Relaxed surfaces of Li2HgSiO4 (Pmn21)

Miller indices refer to the conventional cell with roughly a = 6.5 Å, b = 5.4 Å, c = 5.2 Å. A slab's termination, or an adsorbate's site, needn't be the most stable one. Unless it was free, the lattice is the bulk crystal's, which may come from another functional.

A (010) slab (4 Hg, 8 Li, 16 O and 4 Si atoms), relaxed in r2SCAN+rVV10:
32
Lattice="5.1005 0 0 0 6.5556 0 0 0 22.8954" pbc="T T F"
O 3.216 1.978 7.16
O 3.216 4.578 7.16
Li 5.067 1.722 7.295
Li 5.067 4.833 7.295
Hg 2.654 0 7.65
O 0.911 3.278 7.695
Si 2.527 3.278 7.874
O 0.336 0 8.176
O 2.868 3.278 9.488
Si 5.089 0 9.791
O 3.476 0 9.977
Hg 0.017 3.278 9.971
O 0.668 1.29 10.548
Li 2.587 1.632 10.508
Li 2.587 4.923 10.508
O 0.668 5.265 10.548
O 3.218 1.987 12.347
O 3.218 4.568 12.347
Li 0.037 1.645 12.387
Li 0.037 4.91 12.387
Hg 2.567 0 12.925
O 0.926 3.278 12.919
Si 2.539 3.278 13.104
O 0.318 0 13.408
O 2.886 3.278 14.72
Si 5.077 0 15.021
O 3.461 0 15.201
Hg 0.103 3.278 15.245
Li 2.517 1.555 15.601
Li 2.517 5 15.601
O 0.666 1.3 15.735
O 0.666 5.255 15.735

A (120) slab (10 Hg, 20 Li, 40 O and 10 Si atoms), relaxed in r2SCAN+rVV10:
80
Lattice="5.1005 0 0 0 14.1292 0 0 0 27.0962" pbc="T T F"
O 3.267 3.541 7.151
Li 5.066 3.868 7.174
Hg 2.38 5.465 7.447
O 0.27 5.78 7.473
O 3.256 1.16 8.202
O 0.951 2.588 8.158
Si 2.57 2.63 8.333
Li 0.001 0.996 8.411
Si 5.09 6.524 8.936
O 3.45 6.552 9.094
O 0.664 7.955 9.105
Li 2.487 8.206 9.161
Hg 2.646 13.678 9.436
O 3.235 11.664 9.695
Li 5.078 11.952 9.704
O 2.888 3.305 9.811
O 0.347 13.873 9.882
O 0.629 5.549 10.123
Hg 0.055 3.474 10.279
Li 2.576 5.219 10.306
Li 0.025 8.988 10.562
O 3.18 9.249 10.597
O 0.92 10.706 10.695
Si 2.537 10.738 10.846
Si 0.005 0.35 11.382
Li 2.605 2.139 11.414
O 3.492 0.422 11.559
O 0.679 1.839 11.569
Li 0.03 5.934 11.945
Hg 2.563 7.706 12.028
O 3.212 5.597 12.073
O 0.316 7.849 12.362
O 2.897 11.299 12.352
O 0.685 13.572 12.57
Li 2.608 13.242 12.69
Hg 0.048 11.477 12.764
O 3.219 3.165 12.966
O 0.921 4.573 13.034
Li 0.042 2.839 13.14
Si 2.541 4.639 13.226
Si 5.091 8.412 13.87
Li 2.592 10.212 13.956
O 3.472 8.477 14.063
O 0.669 9.885 14.13
Hg 2.598 1.574 14.333
Li 0.058 13.937 14.406
O 3.235 13.608 14.526
O 0.347 1.752 14.744
O 2.866 5.202 14.734
O 0.662 7.453 15.023
Hg 0.013 5.344 15.068
Li 2.581 7.117 15.151
O 3.229 11.212 15.527
O 0.942 12.629 15.537
Li 0.055 10.912 15.682
Si 2.555 12.701 15.714
Si 5.088 2.313 16.25
O 3.47 2.344 16.401
O 0.63 3.801 16.499
Li 2.575 4.063 16.535
Li 0.026 7.831 16.79
Hg 2.605 9.577 16.818
O 3.179 7.502 16.973
O 2.897 13.307 17.214
O 0.338 9.746 17.286
Li 2.528 1.098 17.392
O 0.685 1.386 17.401
Hg 0.096 13.502 17.66
Li 5.037 4.845 17.935
O 3.214 5.095 17.991
O 0.9 6.499 18.002
Si 2.54 6.527 18.16
Li 2.551 12.054 18.685
Si 0.02 10.42 18.763
O 3.501 10.462 18.938
O 0.706 11.89 18.894
O 2.82 7.271 19.624
Hg 4.93 7.585 19.649
Li 2.516 9.182 19.922
O 0.717 9.51 19.945

A (230) slab (14 Hg, 28 Li, 56 O and 14 Si atoms), relaxed in r2SCAN+rVV10:
112
Lattice="5.1005 0 0 0 22.3095 0 0 0 26.8352" pbc="T T F"
O 3.275 19.679 7.388
Li 5.071 20.003 7.369
Hg 2.382 21.617 7.457
O 0.276 21.933 7.455
O 0.956 18.845 8.486
O 3.256 17.422 8.671
Si 2.574 18.899 8.658
Si 5.098 0.515 8.834
O 0.675 1.954 8.845
Li 2.498 2.198 8.871
Li 5.065 5.976 8.929
Li 0.002 17.288 8.893
O 3.459 0.554 8.989
O 3.267 5.661 8.967
Hg 2.377 7.606 9.035
O 0.267 7.897 9.023
O 0.946 4.865 10.078
Hg 2.649 15.957 10.075
O 2.894 19.718 10.06
O 0.639 21.984 10.119
Li 0.044 3.142 10.172
O 3.201 3.381 10.189
Si 2.565 4.885 10.238
Li 2.588 21.675 10.336
Si 0.002 8.787 10.406
O 0.678 10.227 10.39
Li 2.498 10.483 10.405
Li 5.085 14.276 10.505
O 0.35 16.213 10.488
Hg 0.063 19.941 10.509
O 3.463 8.831 10.572
O 3.246 13.994 10.56
O 0.922 13.137 11.617
O 2.91 5.66 11.654
O 0.651 7.951 11.689
Li 0.03 11.414 11.709
O 3.189 11.687 11.696
Hg 2.57 2.017 11.79
Si 2.537 13.187 11.795
Li 2.609 18.742 11.794
Li 0.04 0.26 11.888
Li 2.595 7.639 11.928
Si 0.005 16.96 11.921
O 0.678 18.462 11.974
O 0.327 2.217 12.092
Hg 0.074 5.891 12.057
O 3.493 17.051 12.093
O 3.225 22.239 12.056
O 0.93 21.345 13.134
O 2.871 13.896 13.241
O 0.681 16.17 13.189
O 3.223 19.934 13.239
Hg 2.562 10.305 13.274
Si 2.55 21.429 13.317
Li 2.603 4.764 13.397
Li 2.599 15.864 13.36
Li 0.052 19.629 13.438
Si 0 2.963 13.518
Li 0.049 8.529 13.476
O 0.673 4.459 13.596
O 3.231 8.223 13.646
O 0.321 10.496 13.594
Hg 0.012 14.088 13.561
O 3.48 3.047 13.702
O 0.943 7.341 14.742
O 2.877 22.175 14.744
O 0.674 2.154 14.78
Hg 2.624 18.501 14.778
Li 2.59 1.823 14.947
O 3.228 5.93 14.861
Si 2.555 7.433 14.915
Li 0.045 16.754 14.907
Hg 0.02 0.066 15.045
Li 0.059 5.651 15.041
Si 5.087 11.205 15.04
O 0.639 12.705 15.139
Li 2.58 12.979 15.126
O 3.202 16.441 15.146
O 3.472 11.255 15.219
O 0.359 18.733 15.181
Hg 2.614 4.452 16.326
O 2.9 8.18 16.347
Li 2.534 10.117 16.331
O 0.696 10.399 16.275
O 0.913 15.562 16.263
Li 5.048 13.91 16.43
O 3.228 14.165 16.445
Si 2.552 15.605 16.429
Li 0.037 2.718 16.499
Si 0.015 19.508 16.597
O 0.65 21.012 16.646
O 3.19 2.408 16.716
Li 2.595 21.25 16.663
O 0.343 4.675 16.775
Hg 0.099 8.435 16.76
O 3.496 19.527 16.757
O 0.909 1.529 17.846
O 2.817 16.496 17.812
Hg 4.927 16.787 17.8
Li 2.552 7.105 17.942
Li 2.514 18.416 17.906
O 0.716 18.732 17.868
O 3.225 0.129 17.99
Si 2.548 1.568 18.002
Li 5.048 22.194 17.964
Si 0.024 5.494 18.177
O 0.706 6.97 18.164
O 3.506 5.547 18.349
O 2.826 2.46 19.38
Hg 4.932 2.776 19.378
O 0.724 4.713 19.447
Li 2.521 4.389 19.466

A (110) slab (6 Hg, 12 Li, 24 O and 6 Si atoms), relaxed in r2SCAN+rVV10:
48
Lattice="5.1005 0 0 0 8.4089 0 0 0 26.0514" pbc="T T F"
O 0.271 7.944 7.412
Hg 2.372 7.641 7.478
Li 5.071 6.032 7.676
O 3.276 5.73 7.783
Li 2.501 2.304 8.342
O 0.678 2.069 8.358
Si 0.002 0.652 8.619
O 3.465 0.716 8.774
O 0.951 5.151 9.009
Si 2.569 5.199 9.172
Li 0.048 3.477 9.439
O 3.206 3.714 9.406
O 0.653 0.059 10.03
Li 2.593 8.206 10.316
O 2.907 6.22 10.422
Hg 0.068 6.508 10.768
Hg 2.574 2.669 11.234
O 0.333 2.915 11.494
Li 0.046 0.953 11.662
O 3.231 0.675 11.9
Li 2.602 5.645 12.307
O 0.675 5.395 12.546
Si 0.004 3.911 12.757
O 3.485 4.026 12.922
O 0.935 0.015 13.129
Si 2.554 0.13 13.294
O 3.225 7.055 13.505
Li 0.052 6.805 13.744
O 0.681 3.366 14.152
Li 2.597 3.088 14.39
O 2.883 1.126 14.557
Hg 0.023 1.372 14.818
Hg 2.618 5.942 15.283
O 0.357 6.23 15.629
Li 0.043 4.244 15.736
O 3.203 3.982 16.021
O 0.656 0.327 16.646
Li 2.598 0.564 16.612
Si 0.019 7.251 16.88
O 3.501 7.299 17.042
O 0.914 3.325 17.277
Si 2.553 3.389 17.432
Li 5.051 1.737 17.709
O 3.228 1.972 17.693
O 0.726 6.72 18.268
Li 2.52 6.418 18.375
O 2.821 4.506 18.639
Hg 4.923 4.808 18.573

A (010) slab (6 Hg, 12 Li, 24 O and 6 Si atoms), relaxed in r2SCAN+rVV10 with the first 24 atoms held:
48
Lattice="5.1005 0 0 0 6.5556 0 0 0 28.1617" pbc="T T F"
Li 2.579 1.637 10.519
Li 2.579 4.919 10.519
O 0.654 1.295 10.559
O 0.654 5.261 10.559
O 3.204 1.983 12.336
O 3.204 4.573 12.336
Li 0.029 1.641 12.377
Li 0.029 4.914 12.377
O 0.913 3.278 12.924
Hg 2.584 0 13.024
Si 2.534 3.278 13.092
O 0.332 0 13.463
O 2.882 3.278 14.698
Si 5.084 0 15.069
Hg 0.034 3.278 15.137
O 3.463 0 15.238
O 0.654 1.295 15.825
Li 2.579 1.637 15.785
Li 2.579 4.919 15.785
O 0.654 5.261 15.825
Li 0.029 1.641 17.643
O 3.204 1.983 17.603
O 3.204 4.573 17.603
Li 0.029 4.914 17.643
O 3.211 1.977 7.158
O 3.211 4.578 7.158
Li 5.06 1.721 7.291
Li 5.06 4.835 7.291
Hg 2.643 0 7.666
O 0.903 3.278 7.692
Si 2.521 3.278 7.871
O 0.333 0 8.184
O 2.855 3.278 9.486
Si 5.081 0 9.799
O 3.467 0 9.974
Hg 0.002 3.278 9.954
Hg 2.552 0 18.208
O 0.917 3.278 18.188
Si 2.531 3.278 18.362
O 0.305 0 18.676
O 2.883 3.278 19.977
Si 5.071 0 20.291
O 3.454 0 20.469
Hg 0.092 3.278 20.496
Li 2.51 1.557 20.871
Li 2.51 4.999 20.871
O 0.661 1.301 21.003
O 0.661 5.255 21.003
